Relaxed structures: Ni3Ag5

In Ni3Ag5, the spins of the Ni atoms were started parallel, alternating in sign from one plane of Ni to the next, or absent. The atoms, the lattice and the sizes of the moments relaxed in each state.

Ni3Ag5 (Cmmm), spins alternating (100) planes, relaxed in PBEsol (VASP):
{"group": "Cmmm", "cell": {"a": 7.701, "b": 7.789, "c": 3.801}, "sites": [["Ag", "2b", 0, 0.5, 0], ["Ag", "4e", 0.25, 0.25, 0], ["Ag", "4h", 0.2411, 0, 0.5], ["Ni", "2a", 0, 0, 0], ["Ni", "4j", 0, 0.2388, 0.5]]}

Ni3Ag5 (Cmmm), no spin, relaxed in PBEsol (VASP):
{"group": "Cmmm", "cell": {"a": 7.708, "b": 7.795, "c": 3.795}, "sites": [["Ag", "2b", 0, 0.5, 0], ["Ag", "4e", 0.25, 0.25, 0], ["Ag", "4h", 0.2407, 0, 0.5], ["Ni", "2a", 0, 0, 0], ["Ni", "4j", 0, 0.2391, 0.5]]}
